Computed properties of LaAgSe (P4/nmm)

This crystal was modelled from LaAuO (P4/nmm; itself a constructed crystal) by replacing O by Se, then replacing Au by Ag.

Structure relaxed by r2SCAN in the program VASP. Relaxed separately: PBEsol (VASP) and the machine-learned potential PET-MAD-S 1.6.

Computing times, on virtual CPUs of a shared Intel Xeon server
Method | k-points | One run
r2SCAN (VASP) | 8×8×6 | 4.5 min on 4 CPUs
PBEsol (VASP) | 8×8×6 | 3.9 min on 1 CPU
MS2 (VASP) | 8×8×6 | 7.6 min on 1 CPU
MS0 (VASP) | 8×8×6 | 8.6 min on 2 CPUs
sX-LDA (VASP) | 4×4×3 | 5 min on 16 CPUs
HSE06 (VASP) | 8×8×6 | 17 min on 16 CPUs
PET-MAD-S 1.6 | n/a | under 1 s on 1 CPU
One run is the wall time to compute the 6-atom cell from scratch, at fixed geometry with those k-points, plus any analysis of its bands, orbitals and charges, which differs between methods. HSE06 (VASP) takes its exact exchange from every second k-point along each axis.

A machine-learned potential finds that this structure, once disturbed, distorts and gains at least 221 meV per atom. The density of states is a broadened average over interpolated bands, and can be 20% or more from the value at the Fermi level itself.

The crystal is tetragonal (P4/nmm). Its primitive cell in fractional coordinates:
a, b, c = 5.01, 5.01, 6.878 Å; α, β, γ = 90°, 90°, 90°
Se 0 0 0
Se 0.5 0.5 0
La 0.5 0 0.2352
La 0 0.5 0.7648
Ag 0.5 0 0.6903
Ag 0 0.5 0.3097

Property | r2SCAN | PBEsol | PET-MAD-S 1.6
Formation energy (eV/atom) | −1.042 | −0.856 | −1.013
Volume per atom (Å³) | 28.77 | 26.51 | 29.34
Bulk modulus (GPa) | n/a | n/a | 34
Density of states at E_F (states/eV per atom) | 0.16 | 0.17 | n/a

It has no band gap in r2SCAN. It has none in HSE06 either. r2SCAN in the program GPAW has no result, as it didn't converge within the allowed steps.

At 0 K, PET-MAD-S 1.6 finds it unstable, with imaginary vibration in a supercell of 48 atoms (down to 47i cm⁻¹).